Relaxed structures from a DFT study of Sb on N's site at the extrinsic stacking fault on (0001) in GaN (P63mc)

They can include metastable forms and reference structures, such as a clean host or a free molecule. Learned potentials proposed many of the starting structures, and made any amorphous part.

A guest at one site (Ga132N131Sb), relaxed in r2SCAN:
264
Lattice="9.551 -5.5143 0 0 11.0286 0 0 0 28.5262" pbc="T T T"
N 7.953 -2.753 1.922
N 3.184 -0.005 1.928
N 6.373 -0.003 1.914
N 9.544 0.003 1.922
N 1.588 2.759 1.928
N 4.78 2.759 1.928
N 7.966 2.761 1.922
N 3.184 5.521 1.914
N 6.375 5.518 1.922
N 9.546 5.511 1.914
N 1.593 8.263 1.922
N 4.775 8.263 1.922
Ga 9.538 -3.683 2.547
Ga 4.788 -0.927 2.547
Ga 6.381 1.831 2.547
Ga 1.591 4.61 2.547
Ga 4.777 4.61 2.547
Ga 1.58 10.101 2.547
Ga 6.368 -3.676 2.57
Ga 7.959 -0.919 2.57
Ga 3.184 1.838 2.556
Ga 7.96 4.595 2.57
Ga 0 7.352 2.57
Ga 3.184 7.352 2.57
N 6.368 -3.676 4.519
N 9.525 -3.688 4.488
N 4.8 -0.936 4.488
N 7.958 -0.918 4.522
N 3.184 1.838 4.516
N 6.394 1.826 4.488
N 1.589 4.624 4.488
N 4.779 4.624 4.488
N 7.961 4.596 4.522
N 0 7.352 4.519
N 3.184 7.351 4.522
N 1.568 10.092 4.488
Ga 3.184 -0.055 5.069
Ga 1.545 2.784 5.069
Ga 4.823 2.784 5.069
Ga 7.953 -2.755 5.163
Ga 0.003 0.001 5.165
Ga 6.365 0.001 5.165
Ga 9.546 0.004 5.163
Ga 7.966 2.759 5.163
Ga 3.184 5.511 5.165
Ga 6.373 5.519 5.163
Ga 1.591 8.265 5.163
Ga 4.777 8.265 5.163
N 3.184 -0.078 6.992
N 1.525 2.796 6.992
N 4.843 2.796 6.992
N 7.949 -2.748 7.114
N 0.018 0.01 7.127
N 6.35 0.01 7.127
N 9.538 0.004 7.114
N 7.97 2.766 7.114
N 3.184 5.494 7.127
N 6.381 5.518 7.114
N 1.595 8.258 7.114
N 4.773 8.258 7.114
Ga 3.184 1.838 7.313
Ga 6.368 -3.676 7.757
Ga 9.549 -3.657 7.761
Ga 4.76 -0.931 7.761
Ga 7.946 -0.911 7.763
Ga 6.37 1.858 7.761
Ga 1.574 4.587 7.761
Ga 4.794 4.587 7.761
Ga 7.973 4.603 7.763
Ga 3.184 7.337 7.763
Ga 0 7.352 7.757
Ga 1.608 10.098 7.761
N 6.368 -3.676 9.709
N 9.429 -3.654 9.726
N 4.818 -1.036 9.726
N 7.928 -0.901 9.721
Sb 3.184 1.838 9.699
N 6.49 1.86 9.726
N 7.991 4.613 9.721
N 1.512 4.69 9.726
N 4.856 4.691 9.726
N 3.184 7.316 9.721
N 0 7.352 9.709
N 1.55 9.992 9.726
Ga 7.881 -2.721 10.375
Ga 0.029 0.017 10.362
Ga 6.339 0.017 10.362
Ga 9.481 0.05 10.375
Ga 8.038 2.793 10.375
Ga 3.184 5.481 10.362
Ga 6.438 5.564 10.375
Ga 1.584 8.186 10.375
Ga 4.784 8.186 10.375
Ga 3.184 -0.377 10.53
Ga 1.265 2.946 10.53
Ga 5.102 2.946 10.53
N 7.938 -2.738 12.338
N 0.015 0.008 12.322
N 6.353 0.008 12.322
N 9.524 0.009 12.338
N 7.981 2.776 12.338
N 3.184 5.498 12.322
N 6.395 5.524 12.338
N 1.598 8.243 12.338
N 4.77 8.243 12.338
N 3.184 -0.083 12.452
N 1.521 2.798 12.452
N 4.847 2.798 12.452
Ga 7.978 -4.577 12.977
Ga 6.343 -1.831 12.977
Ga 1.592 0.919 12.992
Ga 4.776 0.919 12.992
Ga 7.941 0.937 12.977
Ga 3.184 3.676 12.992
Ga 1.586 6.408 12.977
Ga 4.782 6.408 12.977
Ga 0.025 9.198 12.977
Ga 9.488 -1.802 13.054
Ga 6.431 3.713 13.054
Ga 3.184 9.118 13.054
N 7.968 -4.588 14.931
N 6.357 -1.834 14.931
N 1.591 0.919 14.948
N 4.776 0.919 14.948
N 7.95 0.926 14.931
N 3.184 3.677 14.948
N 1.59 6.422 14.931
N 4.778 6.422 14.931
N 0.011 9.194 14.931
N 9.525 -1.823 14.985
N 6.394 3.691 14.985
N 3.184 9.16 14.985
Ga 6.368 -3.676 15.567
Ga 1.597 -0.92 15.588
Ga 4.771 -0.92 15.588
Ga 7.935 -0.905 15.595
Ga 0.002 1.842 15.588
Ga 3.184 1.838 15.584
Ga 6.366 1.842 15.588
Ga 1.589 4.591 15.588
Ga 4.779 4.591 15.588
Ga 7.984 4.609 15.595
Ga 3.184 7.324 15.595
Ga 0 7.352 15.567
N 6.368 -3.677 17.52
N 1.593 -0.92 17.536
N 4.775 -0.92 17.536
N 7.95 -0.914 17.539
N 0 1.839 17.536
N 3.184 1.838 17.534
N 6.368 1.839 17.536
N 1.591 4.595 17.536
N 4.776 4.595 17.536
N 7.969 4.6 17.539
N 3.184 7.341 17.539
N 0 7.352 17.52
Ga 7.957 -2.756 18.168
Ga 0.006 0.003 18.179
Ga 3.184 0 18.173
Ga 6.362 0.003 18.179
Ga 9.549 0.001 18.168
Ga 1.592 2.757 18.173
Ga 4.776 2.757 18.173
Ga 7.962 2.758 18.168
Ga 3.184 5.507 18.179
Ga 6.37 5.515 18.168
Ga 1.592 8.268 18.168
Ga 4.776 8.268 18.168
N 4.776 -2.758 20.116
N 7.959 -2.757 20.116
N 0.002 0.001 20.123
N 3.184 0 20.12
N 6.366 0.001 20.123
N 1.592 2.757 20.12
N 4.776 2.757 20.12
N 7.96 2.757 20.116
N 0 5.514 20.116
N 3.184 5.512 20.123
N 6.368 5.514 20.116
N 1.592 8.27 20.116
Ga 6.368 -3.677 20.753
Ga 1.593 -0.921 20.755
Ga 4.775 -0.921 20.755
Ga 7.959 -0.919 20.753
Ga 0 1.839 20.755
Ga 3.184 1.838 20.756
Ga 6.368 1.839 20.755
Ga 1.591 4.594 20.755
Ga 4.777 4.594 20.755
Ga 7.96 4.595 20.753
Ga 0 7.352 20.753
Ga 3.184 7.351 20.753
N 6.368 -3.677 22.699
N 1.593 -0.92 22.701
N 4.775 -0.92 22.701
N 7.959 -0.92 22.7
N 0 1.838 22.701
N 3.184 1.838 22.702
N 6.368 1.838 22.701
N 1.592 4.594 22.701
N 4.776 4.594 22.701
N 7.96 4.595 22.7
N 0 7.352 22.699
N 3.184 7.352 22.7
Ga 4.776 -2.758 23.336
Ga 7.959 -2.758 23.336
Ga 0.001 0 23.336
Ga 3.184 -0.001 23.338
Ga 6.367 0 23.336
Ga 1.592 2.757 23.338
Ga 4.776 2.757 23.338
Ga 7.96 2.757 23.336
Ga 0 5.514 23.336
Ga 3.184 5.513 23.336
Ga 6.368 5.514 23.336
Ga 1.592 8.271 23.336
N 4.776 -2.757 25.282
N 7.96 -2.758 25.282
N 0.001 0 25.283
N 3.184 0 25.285
N 6.367 0 25.283
N 1.592 2.756 25.285
N 4.776 2.756 25.285
N 7.96 2.756 25.282
N 0.001 5.514 25.282
N 3.184 5.513 25.283
N 6.367 5.514 25.282
N 1.592 8.271 25.282
Ga 6.368 -3.677 25.918
Ga 1.592 -0.92 25.92
Ga 4.776 -0.92 25.92
Ga 7.96 -0.92 25.916
Ga 0 1.838 25.92
Ga 3.184 1.838 25.922
Ga 6.368 1.838 25.92
Ga 1.592 4.595 25.92
Ga 4.777 4.595 25.92
Ga 7.959 4.595 25.916
Ga 0 7.352 25.918
Ga 3.184 7.352 25.916
N 6.368 -3.677 27.863
N 4.776 -0.921 27.867
N 7.961 -0.92 27.861
N -0.001 1.839 27.867
N 3.184 1.838 27.87
N 6.369 1.839 27.867
N 1.591 4.595 27.867
N 4.777 4.595 27.867
N 7.959 4.594 27.861
N 0 7.352 27.863
N 3.184 7.353 27.861
N 1.593 10.108 27.867
Ga 7.956 -2.755 28.502
Ga 3.184 -0.002 28.504
Ga 6.37 -0.002 28.497
Ga 9.548 0.001 28.502
Ga 1.591 2.758 28.504
Ga 4.777 2.758 28.504
Ga 7.963 2.759 28.502
Ga 3.184 5.517 28.497
Ga 6.371 5.516 28.502
Ga 9.549 5.512 28.497
Ga 1.593 8.267 28.502
Ga 4.776 8.267 28.502

A guest at one site (Ga132N131Sb), relaxed in r2SCAN:
264
Lattice="9.551 -5.5143 0 0 11.0286 0 0 0 28.5262" pbc="T T T"
N 7.914 -2.643 1.948
Sb 0.001 -0.001 1.889
N 3.308 -0.018 1.948
N 6.368 -0.001 1.928
N 7.884 2.658 1.948
N 1.639 2.871 1.948
N 3.185 5.513 1.928
N 6.245 5.496 1.948
N 1.669 8.173 1.948
N 4.805 -2.775 1.951
N 4.748 2.74 1.951
N 0.001 5.546 1.951
Ga 6.395 -3.693 2.598
Ga 4.855 -0.949 2.6
Ga 7.946 -0.838 2.6
Ga 3.158 1.821 2.598
Ga 6.304 1.784 2.6
Ga 4.698 4.565 2.599
Ga 1.607 4.676 2.6
Ga 3.249 7.298 2.6
Ga 0.001 7.382 2.598
Ga 1.917 -1.107 2.74
Ga 0.001 2.211 2.74
Ga 7.636 4.407 2.74
N 6.376 -3.682 4.561
N 4.792 -0.928 4.56
N 7.958 -0.903 4.56
N 3.176 1.832 4.561
N 6.354 1.826 4.56
N 1.595 4.611 4.56
N 4.76 4.587 4.56
N 3.199 7.341 4.56
N 0.001 7.361 4.561
N 1.659 -0.959 4.657
N 0.001 1.913 4.657
N 7.894 4.556 4.657
Ga 4.782 -2.762 5.204
Ga 7.934 -2.732 5.244
Ga 0.001 -0.001 5.152
Ga 3.221 0.007 5.244
Ga 6.368 -0.001 5.216
Ga 7.95 2.72 5.244
Ga 1.619 2.783 5.244
Ga 4.771 2.752 5.204
Ga 0.001 5.519 5.204
Ga 3.184 5.513 5.216
Ga 6.332 5.522 5.244
Ga 1.603 8.234 5.244
N 0.001 11.027 7.126
N 4.774 -2.758 7.157
N 7.946 -2.75 7.183
N 3.198 0.006 7.183
N 6.368 -0.001 7.163
N 7.959 2.74 7.183
N 1.606 2.764 7.183
N 4.778 2.757 7.157
N 0.001 5.511 7.157
N 3.184 5.513 7.163
N 6.354 5.521 7.183
N 1.593 8.254 7.183
Ga 6.36 -3.673 7.815
Ga 1.59 -0.919 7.782
Ga 4.782 -0.924 7.809
Ga 7.96 -0.914 7.809
Ga 0.001 1.834 7.782
Ga 3.192 1.841 7.816
Ga 6.362 1.834 7.809
Ga 1.592 4.601 7.809
Ga 4.771 4.59 7.809
Ga 7.962 4.595 7.782
Ga 0.001 7.342 7.816
Ga 3.19 7.348 7.809
N 1.591 -0.92 9.736
N 0 1.836 9.736
N 7.96 4.595 9.736
N 6.366 -3.676 9.758
N 4.779 -0.923 9.754
N 7.961 -0.917 9.754
N 3.186 1.838 9.758
N 6.364 1.836 9.754
N 1.591 4.598 9.754
N 4.773 4.591 9.754
N 0 7.349 9.758
N 3.188 7.35 9.754
Ga 4.777 -2.759 10.392
Ga 7.962 -2.759 10.381
Ga 0 -0.001 10.375
Ga 3.182 -0.003 10.381
Ga 6.368 -0.001 10.389
Ga 1.589 2.756 10.381
Ga 4.775 2.756 10.392
Ga 7.958 2.759 10.381
Ga 0 5.514 10.392
Ga 3.184 5.513 10.389
Ga 6.37 5.511 10.381
Ga 1.593 8.273 10.381
N 4.776 -2.758 12.338
N 7.961 -2.758 12.331
N 0 -0.001 12.326
N 3.183 -0.002 12.331
N 6.368 -0.001 12.336
N 1.591 2.756 12.33
N 4.776 2.756 12.338
N 7.959 2.758 12.331
N 0 5.514 12.338
N 3.184 5.514 12.336
N 6.368 5.513 12.33
N 1.593 8.272 12.331
Ga 7.96 -4.596 12.967
Ga 3.183 -1.838 12.971
Ga 6.369 -1.839 12.971
Ga 1.591 0.918 12.967
Ga 4.774 0.917 12.971
Ga 7.959 0.92 12.971
Ga 0 3.675 12.971
Ga 3.182 3.675 12.971
Ga 6.368 3.676 12.971
Ga 1.592 6.435 12.971
Ga 4.777 6.432 12.971
Ga 0 9.191 12.967
N 7.96 -4.595 14.916
N 3.183 -1.838 14.919
N 6.368 -1.838 14.919
N 1.591 0.919 14.916
N 4.775 0.919 14.919
N 7.96 0.92 14.919
N 0 3.676 14.919
N 3.183 3.676 14.919
N 6.368 3.677 14.919
N 1.592 6.434 14.919
N 4.776 6.433 14.919
N 0 9.191 14.916
Ga 6.369 -3.677 15.555
Ga 1.591 -0.919 15.555
Ga 4.776 -0.919 15.555
Ga 7.96 -0.919 15.555
Ga 0 1.838 15.555
Ga 3.183 1.838 15.555
Ga 6.367 1.838 15.555
Ga 1.592 4.596 15.555
Ga 4.776 4.595 15.555
Ga 7.96 4.596 15.555
Ga 0 7.354 15.555
Ga 3.184 7.353 15.555
N 6.369 -3.676 17.504
N 1.592 -0.918 17.504
N 4.776 -0.918 17.502
N 7.959 -0.919 17.502
N 0 1.838 17.504
N 3.183 1.838 17.504
N 6.368 1.839 17.502
N 1.592 4.596 17.502
N 4.776 4.596 17.502
N 7.96 4.596 17.504
N 0 7.354 17.504
N 3.184 7.353 17.502
Ga 4.776 -2.756 18.139
Ga 7.96 -2.756 18.142
Ga 0 0.001 18.145
Ga 3.184 0 18.142
Ga 6.368 0.001 18.14
Ga 1.592 2.758 18.142
Ga 4.776 2.758 18.139
Ga 7.959 2.758 18.142
Ga 0 5.515 18.139
Ga 3.184 5.515 18.14
Ga 6.367 5.514 18.142
Ga 1.593 8.272 18.142
N 4.775 -2.756 20.083
N 7.96 -2.754 20.089
N 0.001 0.001 20.093
N 3.185 0 20.089
N 6.368 0.001 20.085
N 1.592 2.76 20.089
N 4.777 2.759 20.083
N 7.958 2.758 20.089
N 0 5.514 20.083
N 3.184 5.515 20.085
N 6.367 5.514 20.089
N 1.594 8.272 20.089
Ga 6.365 -3.674 20.718
Ga 1.594 -0.919 20.727
Ga 4.779 -0.92 20.724
Ga 7.96 -0.914 20.724
Ga 0.001 1.841 20.727
Ga 3.187 1.841 20.718
Ga 6.364 1.837 20.724
Ga 1.592 4.6 20.724
Ga 4.773 4.594 20.724
Ga 7.958 4.596 20.727
Ga 0.001 7.35 20.718
Ga 3.188 7.352 20.724
N 6.362 -3.672 22.661
N 1.597 -0.92 22.677
N 4.783 -0.922 22.669
N 7.96 -0.91 22.669
N 0.001 1.844 22.677
N 3.19 1.842 22.661
N 6.361 1.835 22.669
N 1.592 4.604 22.669
N 4.769 4.592 22.669
N 7.956 4.594 22.677
N 0.001 7.346 22.661
N 3.192 7.349 22.669
Ga 4.776 -2.756 23.318
Ga 7.947 -2.748 23.294
Ga 0.001 0.001 23.304
Ga 3.198 0.008 23.294
Ga 6.368 0.001 23.319
Ga 7.959 2.742 23.294
Ga 1.606 2.767 23.294
Ga 4.776 2.758 23.318
Ga 0.001 5.515 23.318
Ga 3.184 5.515 23.319
Ga 6.354 5.522 23.294
Ga 1.594 8.257 23.294
N 7.935 -2.739 25.235
N 3.213 0.013 25.235
N 7.957 2.727 25.235
N 1.618 2.776 25.235
N 6.34 5.527 25.235
N 1.596 8.241 25.235
N 4.777 -2.757 25.269
N 0.001 0 25.266
N 6.368 0 25.268
N 4.776 2.757 25.269
N 0.001 5.515 25.27
N 3.185 5.515 25.268
Ga 1.644 -0.948 25.813
Ga 0.001 1.897 25.813
Ga 7.909 4.566 25.813
Ga 6.37 -3.677 25.913
Ga 4.783 -0.922 25.913
Ga 7.959 -0.912 25.913
Ga 3.183 1.837 25.913
Ga 6.363 1.834 25.913
Ga 1.594 4.603 25.913
Ga 4.77 4.593 25.913
Ga 3.19 7.348 25.913
Ga 0.001 7.355 25.913
N 1.664 -0.96 27.735
N 0.001 1.919 27.735
N 7.889 4.554 27.735
N 6.385 -3.686 27.875
N 4.786 -0.929 27.863
N 7.964 -0.906 27.863
N 3.169 1.828 27.875
N 6.355 1.834 27.863
N 1.589 4.608 27.863
N 4.767 4.585 27.863
N 3.198 7.348 27.863
N 0.001 7.37 27.875
Ga 0.001 0 28.035
Ga 4.79 -2.765 28.517
Ga 7.974 -2.747 28.509
Ga 3.187 -0.018 28.509
Ga 6.368 -0.001 28.504
Ga 4.764 2.749 28.517
Ga 1.579 2.767 28.509
Ga 7.944 2.764 28.509
Ga 0.001 5.529 28.517
Ga 3.185 5.514 28.504
Ga 6.366 5.496 28.509
Ga 1.609 8.278 28.509

A guest at one site (Ga132N131Sb), relaxed in r2SCAN:
264
Lattice="9.551 -5.5143 0 0 11.0286 0 0 0 28.5262" pbc="T T T"
Ga 7.881 -2.728 0.007
Ga 0.027 0.016 0.006
Ga 6.34 0.016 0.006
Ga 9.487 0.053 0.007
Ga 8.037 2.786 0.007
Ga 3.184 5.483 0.006
Ga 6.432 5.568 0.007
Ga 1.578 8.189 0.007
Ga 4.79 8.189 0.007
Ga 3.184 -0.373 0.148
Ga 1.269 2.944 0.147
Ga 5.099 2.944 0.148
N 7.943 -2.75 1.967
N 0.009 0.005 1.968
N 6.359 0.005 1.968
N 9.537 0.01 1.967
N 7.975 2.764 1.967
N 3.184 5.505 1.968
N 6.382 5.525 1.967
N 1.59 8.254 1.967
N 4.777 8.254 1.967
N 3.184 -0.076 2.065
N 1.526 2.795 2.065
N 4.842 2.795 2.065
Ga 6.367 -3.676 2.624
Ga 7.954 -0.916 2.612
Ga 3.184 1.838 2.559
Ga 7.965 4.599 2.612
Ga 3.184 7.346 2.612
Ga 0 7.352 2.624
Ga 9.515 -3.685 2.652
Ga 4.801 -0.946 2.652
Ga 6.404 1.829 2.652
Ga 1.581 4.631 2.652
Ga 4.786 4.631 2.652
Ga 1.566 10.083 2.652
N 3.184 1.838 4.533
N 6.367 -3.676 4.571
N 9.537 -3.684 4.59
N 4.789 -0.927 4.59
N 7.961 -0.92 4.565
N 6.381 1.831 4.59
N 1.592 4.611 4.59
N 4.776 4.611 4.59
N 7.958 4.594 4.565
N 0 7.352 4.571
N 3.184 7.354 4.565
N 1.578 10.101 4.59
Ga 7.954 -2.753 5.217
Ga 3.184 0.003 5.19
Ga 6.375 -0.005 5.223
Ga 9.545 0.003 5.217
Ga 1.594 2.756 5.19
Ga 4.773 2.756 5.19
Ga 7.965 2.761 5.217
Ga 3.184 5.524 5.223
Ga 6.373 5.517 5.217
Ga 9.543 5.51 5.223
Ga 1.592 8.265 5.217
Ga 4.775 8.265 5.217
N 3.184 0.001 7.144
N 1.593 2.757 7.144
N 4.775 2.757 7.144
N 7.957 -2.754 7.161
N 6.369 -0.001 7.165
N 9.548 0.001 7.161
N 7.962 2.76 7.161
N 3.184 5.517 7.165
N 6.371 5.515 7.161
N 9.549 5.513 7.165
N 1.593 8.268 7.161
N 4.775 8.268 7.161
Ga 6.367 -3.676 7.799
Ga 1.595 -0.918 7.79
Ga 4.773 -0.918 7.79
Ga 7.959 -0.919 7.802
Ga 0.002 1.84 7.79
Ga 3.184 1.838 7.784
Ga 6.366 1.84 7.79
Ga 1.591 4.593 7.79
Ga 4.777 4.593 7.79
Ga 7.96 4.596 7.802
Ga 0 7.353 7.799
Ga 3.184 7.352 7.802
N 6.367 -3.676 9.744
N 1.593 -0.919 9.738
N 4.774 -0.919 9.738
N 7.959 -0.919 9.745
N 0.001 1.839 9.738
N 3.184 1.838 9.734
N 6.367 1.839 9.738
N 1.591 4.594 9.738
N 4.776 4.594 9.738
N 7.959 4.595 9.745
N 0 7.353 9.744
N 3.184 7.353 9.745
Ga 4.775 -2.756 10.376
Ga 7.96 -2.758 10.376
Ga 0.002 0.001 10.373
Ga 3.184 0.001 10.373
Ga 6.366 0.001 10.373
Ga 1.593 2.757 10.373
Ga 4.774 2.757 10.373
Ga 7.958 2.757 10.376
Ga 0.001 5.514 10.376
Ga 3.184 5.513 10.373
Ga 6.366 5.514 10.376
Ga 1.592 8.273 10.376
N 4.775 -2.757 12.324
N 7.96 -2.757 12.324
N 0.001 0.001 12.322
N 3.184 0.001 12.322
N 6.366 0.001 12.322
N 1.593 2.757 12.322
N 4.775 2.757 12.322
N 7.959 2.757 12.324
N 0 5.514 12.324
N 3.184 5.513 12.322
N 6.367 5.514 12.324
N 1.592 8.272 12.324
Ga 7.959 -4.595 12.959
Ga 3.183 -1.837 12.959
Ga 6.367 -1.838 12.959
Ga 1.592 0.919 12.961
Ga 4.775 0.919 12.961
Ga 7.959 0.919 12.959
Ga 0.001 3.676 12.959
Ga 3.183 3.676 12.961
Ga 6.366 3.676 12.959
Ga 1.592 6.433 12.959
Ga 4.775 6.433 12.959
Ga 0 9.191 12.959
N 7.959 -4.595 14.907
N 3.183 -1.837 14.907
N 6.367 -1.838 14.907
N 1.592 0.919 14.91
N 4.775 0.919 14.91
N 7.958 0.919 14.907
N 0 3.676 14.907
N 3.183 3.676 14.91
N 6.366 3.676 14.907
N 1.592 6.433 14.907
N 4.775 6.433 14.907
N 0 9.191 14.907
Ga 6.367 -3.676 15.543
Ga 1.592 -0.919 15.546
Ga 4.775 -0.919 15.546
Ga 7.959 -0.919 15.542
Ga -0.001 1.839 15.546
Ga 3.183 1.838 15.548
Ga 6.367 1.839 15.546
Ga 1.591 4.595 15.546
Ga 4.776 4.595 15.546
Ga 7.958 4.595 15.542
Ga 0 7.352 15.543
Ga 3.183 7.353 15.542
N 6.367 -3.676 17.49
N 9.55 -3.675 17.495
N 4.775 -0.921 17.495
N 7.96 -0.92 17.488
N 3.183 1.838 17.498
N 6.368 1.839 17.495
N 1.59 4.596 17.495
N 4.777 4.596 17.495
N 7.958 4.595 17.488
N 0 7.352 17.49
N 3.183 7.353 17.488
N 1.592 10.108 17.495
Ga 7.955 -2.755 18.131
Ga 3.183 -0.002 18.135
Ga 6.37 -0.002 18.126
Ga 9.547 0.002 18.131
Ga 1.59 2.758 18.135
Ga 4.776 2.758 18.135
Ga 7.962 2.759 18.131
Ga 3.183 5.517 18.126
Ga 6.371 5.516 18.131
Ga 9.548 5.513 18.126
Ga 1.592 8.267 18.131
Ga 4.775 8.267 18.131
N 7.952 -2.753 20.077
N 3.183 -0.005 20.085
N 6.373 -0.004 20.069
N 9.544 0.004 20.077
N 1.588 2.759 20.085
N 4.779 2.759 20.085
N 7.966 2.761 20.077
N 3.183 5.521 20.069
N 6.374 5.518 20.077
N 9.545 5.511 20.069
N 1.592 8.263 20.077
N 4.775 8.263 20.077
Ga 6.367 -3.676 20.726
Ga 9.537 -3.683 20.702
Ga 4.788 -0.928 20.702
Ga 7.959 -0.919 20.726
Ga 3.183 1.838 20.712
Ga 6.381 1.831 20.702
Ga 1.59 4.611 20.702
Ga 4.776 4.611 20.702
Ga 7.959 4.595 20.726
Ga 0 7.352 20.726
Ga 3.183 7.352 20.726
Ga 1.579 10.101 20.702
N 9.523 -3.689 22.642
N 4.801 -0.937 22.642
N 6.396 1.825 22.642
N 1.589 4.626 22.642
N 4.778 4.626 22.642
N 1.566 10.091 22.642
N 6.367 -3.676 22.675
N 7.958 -0.919 22.677
N 3.184 1.838 22.673
N 7.96 4.596 22.677
N 0 7.352 22.675
N 3.184 7.352 22.677
Ga 3.184 -0.059 23.22
Ga 1.541 2.786 23.22
Ga 4.826 2.786 23.22
Ga 7.952 -2.755 23.32
Ga 0.002 0.001 23.321
Ga 6.365 0.001 23.32
Ga 9.545 0.004 23.32
Ga 7.966 2.76 23.32
Ga 3.184 5.512 23.321
Ga 6.373 5.519 23.32
Ga 1.591 8.264 23.32
Ga 4.776 8.264 23.32
N 3.184 -0.082 25.142
N 1.521 2.798 25.142
N 4.846 2.798 25.142
N 7.95 -2.748 25.271
N 0.016 0.009 25.282
N 6.351 0.009 25.282
N 9.538 0.003 25.271
N 7.969 2.767 25.271
N 3.184 5.496 25.282
N 6.38 5.518 25.271
N 1.595 8.258 25.271
N 4.772 8.258 25.271
Ga 3.184 1.838 25.442
Ga 6.367 -3.676 25.912
Ga 9.549 -3.659 25.917
Ga 4.761 -0.929 25.917
Ga 7.946 -0.912 25.924
Ga 6.369 1.855 25.917
Ga 1.576 4.588 25.917
Ga 4.792 4.588 25.917
Ga 7.972 4.603 25.924
Ga 3.184 7.337 25.924
Ga 0 7.352 25.912
Ga 1.606 10.099 25.917
Sb 3.184 1.838 27.822
N 6.367 -3.676 27.862
N 9.428 -3.659 27.882
N 4.822 -1.034 27.882
N 7.931 -0.903 27.884
N 6.491 1.855 27.882
N 7.987 4.612 27.884
N 1.516 4.693 27.882
N 4.852 4.693 27.882
N 3.184 7.32 27.884
N 0 7.352 27.862
N 1.545 9.994 27.882
